Relaxed structures: amorphous SiO2/HfO2 with an oxide layer of 75% Be and 25% Mo

Each slab has the added oxide between SiO2 below and HfO2 above. Learned potentials melted, quenched and relaxed it. DFT then relaxed only its middle, for up to 12 steps.

A slab (Be6Hf24Mo2O108Si24), relaxed in r2SCAN:
164
Lattice="10.5 0 0 0 10.5 0 0 0 29" pbc="T T F"
O 2.996 5.014 5.326
O 5.366 3.873 5.727
O 5.246 6.572 5.667
Si 4.455 5.193 6.029
O 0.257 4.085 6.291
O 7.318 8.254 6.262
Si 1.819 4.564 6.394
O 7.016 1.911 6.466
O 10.146 8.079 6.615
O 3.101 0.407 6.847
Si 5.887 7.631 6.752
O 2.465 3.141 6.915
Si 5.922 2.995 6.987
O 4.772 8.794 7.004
O 1.563 6.036 7.057
Si 8.675 8.676 7.099
O 8.685 10.321 7.148
O 2.119 8.527 7.433
Si 8.118 1.306 7.5
Si 0.922 7.451 7.496
Si 3.167 1.871 7.595
O 9.255 2.443 7.611
Si 3.418 9.474 7.58
O 4.739 2.2 7.743
Si 10.026 3.853 7.744
O 4.248 5.209 7.687
O 6.521 4.073 8.078
O 9.201 5.213 8.144
O 6.17 6.789 8.125
O 8.483 7.932 8.525
Si 5.619 5.339 8.597
O 7.323 1.287 8.914
O 0.644 3.569 8.898
Si 9.276 6.598 9.043
O 0.328 7.123 8.99
O 2.486 1.594 9.051
O 3.622 9.763 9.183
Si 2.676 0.297 10.047
O 5.233 5.454 10.136
Si 8.287 1.379 10.26
O 9.321 2.629 10.323
O 8.479 6.229 10.388
O 9.143 0.034 10.52
Si 0.215 3.482 10.463
O 1.25 10.214 10.612
O 0.112 4.919 11.157
O 3.548 0.591 11.395
O 1.235 2.68 11.447
O 7.259 1.645 11.472
Si 10.379 10.179 11.538
Si 5.417 5.306 11.724
O 5.67 3.701 11.916
Si 8.278 5.675 11.88
O 8.251 4.073 12.202
O 6.745 6.117 12.23
Si 7.055 2.996 12.291
O 10.086 8.825 12.325
Be 0.312 5.624 12.481
O 4.174 5.732 12.621
O 10.458 0.854 12.699
Si 0.932 2.12 12.942
O 9.399 6.368 12.852
Si 3.43 0.616 12.985
Be 9.264 7.919 13.19
O 2.363 1.676 13.544
O 1.332 5.438 13.621
O 2.9 9.674 13.61
O 4.836 0.996 13.652
O 6.939 2.474 13.84
O 0.339 3.128 14.059
O 8.179 8.121 14.353
Si 5.455 2.21 14.525
Hf 3.809 5.476 14.543
O 4.651 3.564 14.601
O 5.558 6.94 14.796
Be 8.268 2.107 14.87
Si 0.902 4.459 14.853
O 2.666 7.167 15.047
O 8.202 0.604 15.154
Mo 2.579 8.898 15.264
Mo 7.086 7.353 15.545
O 8.578 3.24 15.641
O 2.362 4.227 15.56
O 7.86 5.829 15.734
O 5.802 1.512 15.979
O 10.461 5.086 16.01
Si 7.048 0.353 16.178
O 3.902 9.285 16.248
O 1.111 9.367 16.16
Be 8.899 4.502 16.271
O 6.529 9.308 16.255
O 4.403 5.277 16.52
Be 3.492 4.025 16.613
O 6.658 7.223 17.583
O 7.225 0.728 17.758
O 3.711 3.217 17.871
O 8.877 4.547 17.87
O 9.365 7.5 17.855
O 1.377 7.197 17.974
O 4.484 0.306 18.131
O 6.36 3.869 18.104
O 4.205 7.404 18.131
Hf 0.236 8.979 18.116
O 10.085 0.461 18.236
Hf 0.193 5.459 18.209
Hf 5.435 8.984 18.161
Hf 5.422 5.651 18.26
Hf 5.557 2.072 18.369
O 0.847 3.522 18.36
Be 0.281 2.027 18.893
O 7.045 9.141 19.381
O 1.823 9.211 19.356
Hf 8.422 0.455 19.456
Hf 2.58 3.578 19.529
Hf 7.98 3.946 19.51
Hf 2.77 7.231 19.497
Hf 8.159 7.378 19.454
Hf 3.091 0.268 19.614
O 1.69 1.682 19.598
O 1.745 5.453 19.662
O 6.947 5.748 19.726
O 7.008 2.059 19.783
O 9.533 2.227 19.922
O 4.217 5.49 19.873
O 9.549 9.058 19.934
O 4.264 2.088 20.016
O 9.546 5.675 19.971
O 4.317 9.063 20.014
O 3.122 0.35 21.629
O 8.373 0.35 21.618
O 3.123 3.829 21.627
O 8.373 3.828 21.619
O 3.135 7.339 21.624
O 8.386 7.339 21.614
O 0.403 0.341 21.824
O 5.651 0.341 21.823
O 0.403 3.834 21.825
O 5.652 3.834 21.823
O 0.413 7.337 21.815
O 5.662 7.338 21.812
Hf 4.535 2.088 22.115
Hf 9.786 2.087 22.108
Hf 4.547 5.587 22.106
Hf 9.799 5.585 22.101
Hf 4.546 9.088 22.108
Hf 9.799 9.088 22.099
Hf 1.876 0.339 23.215
Hf 7.129 0.339 23.207
Hf 1.878 3.834 23.214
Hf 7.13 3.834 23.207
Hf 1.884 7.336 23.208
Hf 7.136 7.337 23.2
O 0.729 2.087 23.638
O 3.172 2.09 23.596
O 5.981 2.089 23.636
O 8.423 2.089 23.587
O 0.739 5.59 23.632
O 3.181 5.586 23.578
O 5.991 5.592 23.628
O 8.431 5.586 23.57
O 0.739 9.084 23.631
O 3.18 9.09 23.58
O 5.992 9.085 23.63
O 8.431 9.091 23.569

A slab (Be6Hf24Mo2O108Si24), relaxed in r2SCAN:
164
Lattice="10.5 0 0 0 10.5 0 0 0 29" pbc="T T F"
O 10.183 8.895 5.419
O 0.717 1.18 5.643
O 9.416 6.224 5.691
O 10.373 3.712 5.768
O 7.665 4.291 6.04
O 4.187 0.811 6.137
Si 0.645 10.102 6.114
O 5.076 3.48 6.182
Si 9.2 7.764 6.185
O 7.568 8.087 6.239
O 2.51 2.918 6.319
Si 9.216 4.729 6.344
O 2.205 9.547 6.27
Si 0.905 2.618 6.445
O 4.89 8.663 6.592
Si 3.995 2.358 6.711
O 5.842 6.102 6.75
Si 6.223 4.49 6.788
Si 3.746 9.859 6.811
Si 6.169 7.696 7.048
O 10.27 10.38 7.448
O 9.73 7.758 7.72
O 9.373 4.705 7.974
O 0.59 2.769 8.065
O 4.166 2.169 8.331
O 6.368 3.982 8.316
O 3.679 10.112 8.431
Si 9.988 9.17 8.461
O 6.127 0.39 8.613
O 6.428 7.874 8.671
Si 10.389 3.931 8.987
Si 4.596 0.791 9.094
O 3.691 4.759 9.078
O 0.977 9.071 9.082
O 8.571 9.499 9.139
Si 5.282 4.597 9.454
O 1.078 4.82 9.663
Si 7.253 10.221 9.784
Si 6.758 7.315 10.132
O 9.319 3.469 10.153
O 5.698 6.029 10.153
Si 2.571 4.53 10.262
O 4.209 0.919 10.641
O 7.721 1.024 10.602
O 5.223 3.43 10.567
Si 1.429 9.472 10.632
O 8.075 6.453 10.654
O 1.59 0.607 10.762
Be 8.226 2.424 10.768
O 6.689 8.891 10.757
O 2.504 3.025 10.87
Be 8.541 4.663 11.031
Si 2.813 1.505 11.289
O 2.747 8.826 11.28
O 0.059 9.129 11.438
O 2.993 5.52 11.49
O 7.466 3.615 11.625
Si 5.89 3.46 12.029
Be 8.871 6.69 11.981
O 9.494 5.224 12.185
Be 3.84 8.707 12.293
O 5.646 2.051 12.78
O 5.262 4.773 12.767
Si 3.921 5.731 12.811
O 8.759 7.881 12.85
O 3.118 1.387 12.899
Si 9.868 9.033 12.898
O 4.351 7.331 12.982
O 9.457 2.7 13.237
O 4.704 9.832 13.213
O 9.293 10.489 13.345
Si 4.601 0.993 13.486
Si 9.66 4.287 13.522
O 0.578 8.488 13.851
O 3.073 5.251 14.101
Si 9.224 1.363 14.214
O 0.499 4.618 14.306
O 8.303 4.821 14.345
Hf 5.447 8.408 14.681
O 7.796 1.533 14.959
O 4.859 1.186 15.071
O 6.095 6.49 15.116
O 10.452 1.379 15.235
O 7.173 8.988 15.304
Si 0.945 8.295 15.396
O 5.811 3.902 15.461
O 2.273 2.924 15.604
Mo 2.009 4.681 15.569
Mo 7.123 5.126 15.664
O 1.718 6.947 15.855
O 1.657 9.649 15.878
Hf 6.343 2.015 16.188
Hf 1.52 1.058 16.332
O 10.096 8.025 16.324
O 4.483 8.773 16.27
O 3.424 5.052 16.725
O 7.814 3.664 16.831
O 0.787 4.837 16.897
O 8.148 6.224 16.858
Hf 8.18 8.555 16.923
O 8.945 10.278 17.364
O 3.19 0.499 17.655
O 6.229 0.544 17.668
Hf 0.542 6.7 17.749
Hf 4.715 9.678 18.014
O 0.681 1.276 18.07
O 5.405 2.83 18.06
O 6.104 5.427 18.209
O 6.593 8.409 18.239
Hf 4.216 4.392 18.361
Hf 8.144 4.721 18.545
O 1.957 6.993 18.946
O 9.61 8.219 18.988
O 2.802 3.23 19.085
O 9.943 5.618 19.081
Hf 9.733 10.316 19.129
Hf 2.497 1.334 19.375
O 4.259 8.25 19.432
Hf 6.39 1.646 19.479
Hf 5.942 6.998 19.479
O 7.638 3.196 19.626
O 7.942 0.359 19.938
O 4.491 0.599 19.884
O 4.239 5.773 19.947
Be 9.322 6.919 19.93
Be 3.118 7.168 19.914
O 7.823 6.244 19.992
O 1.032 0.058 20.08
O 2.639 1.688 21.602
O 6.138 1.685 21.603
O 9.644 1.69 21.604
O 2.637 6.937 21.601
O 6.141 6.934 21.598
O 9.649 6.939 21.601
O 2.635 4.41 21.799
O 6.138 4.407 21.795
O 9.639 4.41 21.795
O 2.64 9.66 21.802
O 6.139 9.658 21.796
O 9.641 9.66 21.801
Hf 0.89 0.275 22.088
Hf 4.388 0.274 22.087
Hf 7.888 0.272 22.088
Hf 0.888 5.527 22.085
Hf 4.386 5.522 22.081
Hf 7.887 5.522 22.083
Hf 2.635 2.937 23.188
Hf 6.135 2.936 23.187
Hf 9.638 2.939 23.188
Hf 2.639 8.186 23.187
Hf 6.139 8.184 23.185
Hf 9.642 8.188 23.189
O 0.888 1.645 23.561
O 4.387 1.64 23.56
O 7.884 1.641 23.559
O 0.884 4.088 23.614
O 4.387 4.082 23.609
O 7.887 4.083 23.61
O 0.888 6.893 23.561
O 4.39 6.889 23.554
O 7.889 6.891 23.554
O 0.891 9.336 23.617
O 4.391 9.331 23.612
O 7.887 9.332 23.613

A slab (Be6Hf24Mo2O108Si24), relaxed in r2SCAN:
164
Lattice="10.5 0 0 0 10.5 0 0 0 29" pbc="T T F"
O 1.71 0.561 5.477
O 2.025 3.406 5.605
O 8.828 3.955 5.916
O 2.77 6.049 5.867
O 9.518 6.581 5.857
O 4.935 7.755 5.98
O 2.35 8.626 5.985
O 10.242 9.147 5.951
Si 1.447 2 6.198
O 10.325 1.927 6.321
Si 1.227 9.735 6.32
O 7.623 1.511 6.426
Si 3.375 7.465 6.435
O 7.717 8.217 6.531
Si 2.111 4.739 6.581
Si 9.323 7.994 6.639
Si 8.882 2.516 6.693
Si 9.522 5.212 6.699
Si 6.15 8.318 6.951
O 5.924 9.937 7.044
O 0.576 4.932 7.079
Si 6.875 0.625 7.592
O 2.175 1.933 7.655
O 3.033 4.495 7.876
O 1.116 10.161 7.91
O 8.635 5.38 8.067
O 3.365 7.484 8.061
O 9.944 7.774 8.145
O 8.842 2.826 8.29
O 5.944 7.46 8.331
O 8.086 10.448 8.437
O 5.98 1.523 8.584
Si 1.67 0.915 8.807
Si 8.258 4.146 9.042
Si 4.543 7.228 9.15
O 6.67 3.954 9.265
Si 3.397 4.432 9.433
Si 5.781 2.656 9.719
O 4.247 3.104 9.679
Si 10.214 8.089 9.702
O 2.816 0.301 9.793
O 0.812 1.878 9.831
O 4.251 5.771 9.812
Si 8.405 10.36 10.037
O 9.851 9.604 10.081
O 1.233 7.84 10.276
O 4.567 8.345 10.285
O 2.095 4.194 10.385
O 8.915 4.327 10.498
O 8.573 1.278 10.721
O 9.292 7.154 10.723
O 7.301 9.459 10.79
Si 1.416 2.847 11.011
O 6.14 2.224 11.216
Si 2.772 0.362 11.422
Be 7.592 2.05 11.479
Si 1.606 8.256 11.822
O 2.46 1.897 11.856
Si 4.42 8.597 11.855
Be 7.133 8.579 11.928
O 0.301 3.417 12.044
Si 9.348 4.091 12.011
O 1.586 9.873 11.961
O 4.143 10.204 12.035
Si 9.508 7.086 12.326
O 3.081 7.769 12.302
O 5.795 8.065 12.578
O 8.291 2.975 12.662
O 9.239 5.54 12.791
O 0.476 7.568 12.77
O 8.449 8.276 12.943
O 8.534 0.515 13.678
Si 8.207 2.085 14.118
Be 5.147 2.007 14.169
Be 5.988 7.893 14.226
Si 8.357 9.487 14.212
O 6.674 2.198 14.556
O 6.806 9.261 14.62
O 4.353 3.214 14.713
Be 3.163 4.155 14.825
O 1.681 3.868 14.853
O 4.595 8.211 14.927
O 6.804 6.679 14.966
O 4.709 0.824 15.063
O 9.283 2.745 15.062
O 3.531 5.658 15.257
O 9.355 9.132 15.391
O 1.829 7.817 15.645
Hf 0.197 3.854 15.998
Mo 3.358 7.245 16.017
Hf 5.405 9.884 16.131
O 6.316 4.417 16.227
O 9.003 5.315 16.208
Mo 7.337 5.817 16.447
Hf 5.243 2.614 16.541
O 7.265 10.363 17.055
O 4.113 8.674 17.24
O 0.489 2.441 17.321
O 7.452 7.613 17.342
O 1.012 5.218 17.367
Hf 8.943 9.192 17.361
O 5.023 0.833 17.57
O 3.818 3.507 17.621
O 3.306 6.454 17.822
O 6.85 2.576 18.007
Be 2.539 5.024 18.008
O 10.276 7.747 18.149
O 10.254 10.455 18.435
O 7.076 5.395 18.454
Hf 6.59 0.455 18.956
Hf 10.412 1.951 19.059
O 9.494 3.957 19.117
Hf 0.119 5.783 19.062
Hf 3.781 8.088 19.193
O 5.538 9.218 19.313
O 8.086 9.323 19.273
Hf 3.318 2.754 19.443
Hf 7.535 3.651 19.442
O 2.151 4.368 19.409
Hf 7.038 7.544 19.39
O 2.302 9.412 19.381
Hf 0.5 8.906 19.616
O 8.461 1.634 19.828
O 1.748 1.606 19.852
O 5.22 6.766 19.94
O 1.527 6.964 19.917
O 5.198 1.767 19.958
O 8.827 6.615 19.962
O 3.493 2.863 21.534
O 6.994 2.87 21.539
O 10.487 2.867 21.528
O 3.502 8.111 21.529
O 7.009 8.118 21.533
O 10.492 8.113 21.524
O 3.5 0.336 21.721
O 6.998 0.34 21.729
O 10.495 0.339 21.718
O 3.498 5.584 21.73
O 6.997 5.59 21.736
O 10.497 5.584 21.726
Hf 1.746 1.451 22.007
Hf 5.249 1.454 22.02
Hf 8.746 1.458 22.013
Hf 1.748 6.697 22.011
Hf 5.249 6.702 22.018
Hf 8.751 6.706 22.015
Hf 3.494 4.113 23.122
Hf 6.995 4.12 23.126
Hf 10.494 4.114 23.118
Hf 3.5 9.365 23.112
Hf 7.003 9.368 23.118
Hf 10.498 9.367 23.108
O 1.749 0.011 23.532
O 5.248 0.011 23.542
O 8.751 0.018 23.54
O 1.739 2.817 23.483
O 5.241 2.82 23.495
O 8.747 2.825 23.491
O 1.745 5.261 23.545
O 5.242 5.263 23.55
O 8.748 5.268 23.547
O 1.748 8.07 23.477
O 5.253 8.071 23.488
O 8.758 8.074 23.49

A slab (Be6Hf24Mo2O108Si24), relaxed in r2SCAN:
164
Lattice="10.5 0 0 0 10.5 0 0 0 29" pbc="T T F"
O 8.546 9.016 5.454
O 9.991 1.163 5.651
O 8.214 6.169 5.684
O 1.482 3.083 6.08
O 9.409 3.753 6.097
Si 7.879 7.685 6.218
Si 9.007 10.452 6.206
O 6.736 4.058 6.28
O 7.59 0.715 6.423
Si 10.462 2.546 6.44
O 2.165 5.665 6.363
O 6.249 7.796 6.373
Si 8.198 4.75 6.527
O 4.088 3.887 6.7
O 3.49 7.952 6.667
Si 2.477 4.132 6.848
O 5.176 10.099 6.889
Si 4.969 8.501 7.111
Si 5.566 3.624 7.329
Si 2.273 7.023 7.261
O 0.841 7.789 7.31
Si 6.334 0.602 7.441
O 9.816 9.944 7.531
O 5.664 2.043 7.641
O 8.616 7.689 7.656
O 10.492 2.224 8.023
Si 10.016 8.405 8.032
O 8.33 4.993 8.144
O 2.137 4.033 8.433
O 5.89 4.426 8.727
O 4.992 8.235 8.7
O 6.987 0.029 8.806
O 2.608 6.528 8.786
Si 7.31 4.896 9.408
Si 0.513 1.627 9.509
Si 1.954 5.25 9.544
O 10.035 8.218 9.588
O 0.803 0.035 9.759
O 2.934 9.229 9.951
O 0.529 5.851 10.113
O 7.174 6.332 10.137
Si 4.417 8.671 10.133
O 1.884 2.26 10.195
O 7.779 3.717 10.369
Si 6.831 10.279 10.397
O 9.894 2.039 10.59
O 5.292 9.9 10.722
Si 0.023 7.262 10.77
O 7.666 8.941 10.809
O 2.559 4.645 10.92
Si 1.685 9.683 10.868
O 7.28 1.125 11.132
O 4.478 7.384 11.118
Si 7.7 7.388 11.243
Si 2.203 3.167 11.496
O 1.086 8.259 11.474
Si 7.435 2.681 11.571
O 9.208 6.982 11.687
O 6.033 3.164 12.136
O 2.076 0.03 12.18
Si 10.012 2.065 12.231
O 3.502 2.767 12.401
O 0.903 3.016 12.537
Si 5.019 6.843 12.535
O 6.674 7.215 12.539
O 8.649 2.837 12.631
O 4.688 5.29 12.729
O 10.178 0.679 12.947
Si 4.806 3.671 13.002
Be 3.09 0.784 13.14
O 4.384 0.043 13.451
Be 0.931 0.054 13.579
O 4.331 7.736 13.725
Be 7.386 7.759 14.222
O 7.299 0.83 14.277
O 2.014 1.257 14.304
Si 4.796 9.272 14.276
Be 1.315 2.756 14.375
O 4.983 3.368 14.543
O 8.715 8.534 14.572
O 6.343 8.932 14.562
O 1.056 9.462 14.715
O 7.092 6.329 14.838
O 2.218 3.937 14.867
O 0.036 3.011 15.306
Mo 7.891 10.178 15.349
O 1.653 6.574 15.625
O 9.506 0.357 15.749
O 9.714 6.1 15.726
O 3.949 9.301 15.68
Hf 10.405 7.952 15.913
Hf 2.245 0.04 16.052
Hf 3.733 3.557 16.086
O 4.55 5.638 16.061
Hf 0.623 4.821 16.177
Hf 3.298 7.402 16.206
Mo 6.344 6.025 16.404
O 3.698 1.557 16.576
Hf 9.762 1.989 16.915
O 6.982 10.394 16.88
O 1.761 8.768 17.049
O 6.321 7.485 17.24
O 9.063 8.552 17.226
O 1.153 0.993 17.435
O 7.886 2.306 17.356
O 2.264 4.381 17.41
O 7.151 4.785 17.365
O 10.05 3.9 17.82
Be 4.536 1.788 17.884
O 3.582 7.272 18.049
O 4.569 3.365 18.089
O 0.299 6.89 18.291
Hf 7.337 0.757 18.762
O 9.509 1.029 18.759
O 5.147 0.79 18.882
Hf 8.364 4.126 18.869
Hf 1.914 7.782 19.032
Hf 9.137 7.889 19.092
Hf 3.049 4.093 19.204
Hf 0.794 0.551 19.414
O 8.197 6.02 19.562
O 0.278 9.156 19.558
O 7.827 9.473 19.647
O 2.745 9.815 19.642
O 2.241 2.335 19.706
Be 4.043 0.235 19.819
O 7.532 2.544 19.784
O 2.394 5.893 19.784
O 3.926 0.689 21.345
O 3.925 4.193 21.346
O 3.927 7.692 21.345
O 9.178 0.691 21.354
O 9.175 4.194 21.354
O 9.178 7.69 21.352
O 1.399 0.696 21.544
O 6.651 0.698 21.544
O 1.397 4.196 21.542
O 6.65 4.197 21.545
O 1.4 7.695 21.544
O 6.651 7.697 21.546
Hf 2.513 2.447 21.829
Hf 7.765 2.447 21.836
Hf 2.514 5.946 21.83
Hf 7.765 5.947 21.838
Hf 2.515 9.446 21.83
Hf 7.766 9.447 21.837
Hf 5.178 0.695 22.93
Hf 10.431 0.696 22.937
Hf 5.178 4.196 22.931
Hf 10.431 4.195 22.936
Hf 5.178 7.696 22.931
Hf 10.43 7.695 22.936
O 3.883 2.444 23.3
O 9.135 2.447 23.309
O 3.885 5.947 23.301
O 9.136 5.947 23.312
O 3.885 9.444 23.303
O 9.137 9.443 23.311
O 1.076 2.447 23.358
O 6.324 2.446 23.358
O 1.078 5.945 23.356
O 6.325 5.946 23.359
O 1.077 9.447 23.356
O 6.325 9.448 23.358

A slab (Be6Hf24Mo2O108Si24), relaxed in r2SCAN:
164
Lattice="10.5 0 0 0 10.5 0 0 0 28" pbc="T T F"
O 1.194 2.421 5.068
O 9.444 0.815 5.428
O 3.773 2.955 5.493
O 1.853 4.984 5.451
O 1.628 7.661 5.546
O 5.391 8.342 5.702
O 7.312 9.922 5.727
O 5.031 0.62 5.842
Si 2.246 3.444 5.786
O 3.962 6.274 5.772
O 1.341 10.381 5.847
Si 0.433 1.247 5.89
O 9.752 8.802 6.017
Si 2.404 6.354 6.141
O 6.418 5.698 6.273
Si 0.856 8.887 6.285
Si 5.823 9.786 6.316
Si 8.786 10.09 6.28
Si 4.861 2.137 6.401
O 6.269 3.005 6.412
Si 5.295 6.881 6.416
Si 6.443 4.4 7.265
O 0.125 1.775 7.394
O 2.088 3.343 7.385
O 2.34 6.485 7.77
O 1.108 8.76 7.882
O 5.719 9.681 7.944
O 8.699 10.322 7.895
O 4.353 1.982 7.952
O 5.27 7.155 8.018
O 5.158 4.375 8.261
O 7.704 4.504 8.296
Si 0.986 2.712 8.373
Si 1.553 7.498 8.784
Si 5.941 8.342 8.873
O 0.121 3.906 9.021
Si 4.822 3.002 9.128
O 7.527 8.312 9.196
O 0.402 6.483 9.292
Si 8.531 9.601 9.325
O 1.63 1.702 9.482
O 5.999 2.091 9.838
Si 7.745 4.482 9.935
O 9.894 9.078 9.942
Si 0.034 5.132 10.051
O 8.335 2.984 10.232
O 1.951 8.227 10.173
O 5.049 8.631 10.169
O 7.939 0.25 10.359
O 4.013 3.654 10.38
O 8.94 5.514 10.418
Si 7.361 1.75 10.617
O 6.338 4.819 10.675
O 3.501 0.282 10.832
Si 2.043 1.023 10.928
Si 0.633 8.838 10.977
Si 4.812 4.722 11.371
O 4.118 6.185 11.401
Si 4.477 9.583 11.36
O 1.027 10.334 11.444
O 0.703 4.764 11.464
O 1.959 2.219 11.974
O 0.085 7.747 12.035
O 5.771 10.247 12.07
Be 1.427 3.592 12.185
O 7.851 7.973 12.238
O 7.394 1.876 12.258
O 3.746 8.6 12.42
Hf 9.129 6.527 12.624
O 8.154 4.634 12.672
Si 3.771 7.017 12.799
O 4.768 4.22 12.896
Hf 7.415 9.704 12.98
Si 7.807 3.171 13.201
O 2.373 6.595 13.439
O 1.692 3.983 13.711
Be 1.385 5.561 13.767
O 4.935 6.678 13.908
O 9.297 10.316 14.125
O 9.006 2.606 14.159
O 10.359 5.744 14.16
O 6.555 3.265 14.285
O 1.089 1.493 14.548
O 6.58 8.955 14.506
Be 9.871 1.34 14.737
O 8.972 7.674 14.699
Hf 5.129 4.929 14.793
O 3.996 2.007 14.896
Mo 2.332 2.679 14.911
Si 9.669 9.115 15.199
Be 5.658 2.224 15.322
O 7.936 5.162 15.317
O 3.312 4.552 15.576
O 0.691 8.976 15.662
O 6.889 1.348 15.807
Hf 8.004 3.144 16.014
Mo 9.546 5.827 15.962
Hf 7.043 7.97 16.103
O 9.548 1.549 16.312
O 5.716 3.404 16.481
O 5.771 6.391 16.5
O 8.69 9.355 16.494
O 1.739 2.844 16.624
O 0.849 6.255 16.602
O 9.81 4.171 16.681
O 8.673 6.842 17.108
O 6.261 9.543 17.074
Hf 1.72 8.126 17.178
Hf 7.834 0.493 17.401
Hf 2.194 4.799 17.407
O 3.053 9.596 17.681
O 3.109 6.687 17.785
O 8.116 2.645 17.971
Be 2.564 0.564 18.171
O 3.897 1.296 18.259
Hf 10.215 2.413 18.261
Hf 5.264 2.844 18.421
O 3.823 4.288 18.41
Hf 5.03 6.116 18.417
Hf 4.925 9.853 18.491
O 9.326 0.51 18.7
O 0.67 8.546 18.69
O 1.186 0.868 18.815
O 0.943 4.09 18.797
O 6.303 0.91 18.869
O 5.743 7.945 18.927
O 6.257 4.568 18.956
Be 10.474 9.986 19.032
O 5 2.717 20.574
O 10.25 2.719 20.573
O 4.999 6.22 20.573
O 10.249 6.22 20.572
O 4.999 9.718 20.572
O 10.249 9.721 20.571
O 2.278 2.711 20.769
O 7.527 2.713 20.77
O 2.277 6.21 20.768
O 7.528 6.211 20.771
O 2.277 9.711 20.768
O 7.527 9.711 20.768
Hf 1.164 0.961 21.058
Hf 6.414 0.961 21.056
Hf 1.165 4.461 21.057
Hf 6.415 4.463 21.058
Hf 1.165 7.962 21.055
Hf 6.415 7.961 21.057
Hf 3.75 2.71 22.159
Hf 9.001 2.712 22.158
Hf 3.75 6.211 22.158
Hf 9.001 6.211 22.157
Hf 3.751 9.71 22.157
Hf 9.001 9.711 22.157
O 5.046 0.963 22.529
O 10.296 0.966 22.53
O 5.045 4.465 22.53
O 10.296 4.467 22.527
O 5.046 7.966 22.53
O 10.296 7.966 22.528
O 2.605 0.96 22.583
O 7.855 0.961 22.581
O 2.604 4.46 22.583
O 7.855 4.461 22.585
O 2.605 7.96 22.581
O 7.856 7.961 22.582

A slab (Be6Hf24Mo2O108Si24), relaxed in r2SCAN:
164
Lattice="10.5 0 0 0 10.5 0 0 0 28" pbc="T T F"
O 4.05 3.231 5.041
O 6.595 4.036 5.114
O 1.349 4.02 5.294
O 7.47 6.649 5.304
O 6.12 1.372 5.451
O 3.249 5.728 5.524
O 5.039 7.69 5.459
Si 5.555 2.891 5.626
O 9.084 4.483 5.712
O 6.96 9.418 5.661
Si 2.902 4.169 5.774
Si 7.578 5.099 5.878
Si 6.583 7.89 5.941
O 8.576 0.774 6.132
Si 0.034 3.964 6.278
Si 3.808 7.034 6.288
Si 7.029 0.372 6.387
O 2.605 8.134 6.398
O 0.534 10.145 6.63
O 0.008 2.388 6.666
Si 9.966 0.881 6.942
O 5.448 2.96 7.232
Si 1.488 8.949 7.284
O 2.979 3.756 7.365
O 6.995 5.216 7.413
O 0.316 5.029 7.47
O 6.71 7.757 7.565
O 4.504 6.445 7.662
O 0.514 7.755 7.84
O 6.599 0.377 8.011
Si 6.077 6.374 8.132
Si 4.164 3.02 8.189
O 2.411 9.719 8.369
O 9.461 0.794 8.472
Si 0.559 6.25 8.48
O 3.743 1.508 8.598
Si 2.588 0.592 9.191
O 1.278 1.475 9.228
O 1.921 6.278 9.393
O 4.407 3.888 9.471
O 9.811 5.919 9.502
Si 6.762 0.322 9.667
Si 10.25 1.576 9.665
O 10.078 3.179 9.683
O 6.046 5.978 9.699
O 3.789 8.158 10.105
O 7.942 9.927 10.246
O 6.911 1.863 10.284
O 5.411 10.186 10.332
Si 9.578 4.566 10.354
Si 5.072 4.922 10.485
Si 2.873 6.897 10.559
O 2.897 0.129 10.69
O 8.074 4.207 10.7
Si 4.083 9.545 10.923
O 9.961 0.848 11.128
O 3.859 5.755 11.114
Si 7.105 3.082 11.354
Be 8.896 10.105 11.369
O 5.748 3.942 11.567
O 0.014 4.836 11.688
O 2.053 7.418 11.867
O 1.208 2.507 12.199
Be 0.132 1.384 12.454
O 3.851 9.251 12.506
O 8.945 9.363 12.748
O 7.649 2.55 12.809
Mo 1.003 4.062 13.028
O 7.723 5.154 13.127
Si 2.581 8.389 13.07
O 2.386 5.096 13.206
O 6.917 7.688 13.448
O 6.749 0.023 13.478
O 1.249 9.067 13.631
Si 7.562 9.16 13.662
Be 7.141 1.431 13.833
O 5.173 5.719 13.802
O 10.17 1.117 13.86
Si 6.691 6.138 13.901
Be 3.726 5.928 14.125
O 10.229 4.241 14.298
O 3.398 7.542 14.264
O 1.933 2.942 14.646
Hf 8.245 3.915 14.587
Hf 10.229 9.863 14.598
O 8.321 9.118 15.14
O 7.301 2.188 15.218
O 7.283 5.572 15.398
O 3.216 5.324 15.556
Si 4.05 8.503 15.566
O 5.593 8.927 15.588
O 2.913 9.622 15.655
Mo 2.419 3.86 16.047
O 0.142 9.977 16.574
O 8.691 3.783 16.925
O 3.604 7.645 16.906
O 3.627 2.988 16.955
Hf 7.212 8.817 17.013
O 6.078 3.858 17.249
O 1.093 4.269 17.2
O 8.601 7.233 17.205
O 7.997 0.275 17.253
Hf 7.277 2.183 17.324
O 6.093 7.13 17.319
Hf 1.889 9.003 17.384
Hf 7.21 5.534 17.542
O 1.116 7.089 17.547
O 2.575 0.409 17.81
Be 1.624 5.746 18.258
O 5.622 9.29 18.38
Hf 9.639 0.145 18.549
Be 1.938 1.61 18.457
O 5.622 1.79 18.505
O 0.439 1.899 18.545
Hf 4.588 7.263 18.649
Hf 4.607 3.768 18.695
Hf 9.94 3.765 18.669
Hf 9.921 7.296 18.72
Hf 4.341 0.248 18.765
O 3.123 5.501 18.846
O 0.431 9.139 18.938
O 8.448 2.143 19.054
O 8.454 5.388 19.126
O 5.662 5.484 19.062
O 8.396 8.992 19.078
O 0.428 5.461 19.222
O 3.189 8.87 19.16
O 3.115 2.217 19.269
O 4.322 0.264 20.797
O 9.57 0.265 20.79
O 4.319 3.76 20.797
O 9.569 3.762 20.792
O 4.317 7.258 20.791
O 9.566 7.26 20.785
O 1.792 0.263 20.991
O 7.039 0.26 20.987
O 1.789 3.761 20.991
O 7.038 3.759 20.99
O 1.786 7.261 20.98
O 7.037 7.26 20.98
Hf 2.906 2.013 21.281
Hf 8.155 2.01 21.274
Hf 2.903 5.513 21.275
Hf 8.153 5.511 21.269
Hf 2.903 9.01 21.273
Hf 8.153 9.01 21.267
Hf 0.316 0.26 22.378
Hf 5.567 0.258 22.382
Hf 0.314 3.761 22.38
Hf 5.567 3.759 22.383
Hf 0.314 7.26 22.372
Hf 5.566 7.258 22.375
O 9.516 5.516 22.748
O 4.269 9.009 22.747
O 9.518 9.011 22.742
O 1.46 2.011 22.805
O 4.269 2.013 22.761
O 6.712 2.007 22.801
O 9.517 2.013 22.752
O 1.458 5.513 22.799
O 4.267 5.513 22.752
O 6.711 5.511 22.797
O 1.461 9.008 22.797
O 6.712 9.006 22.797
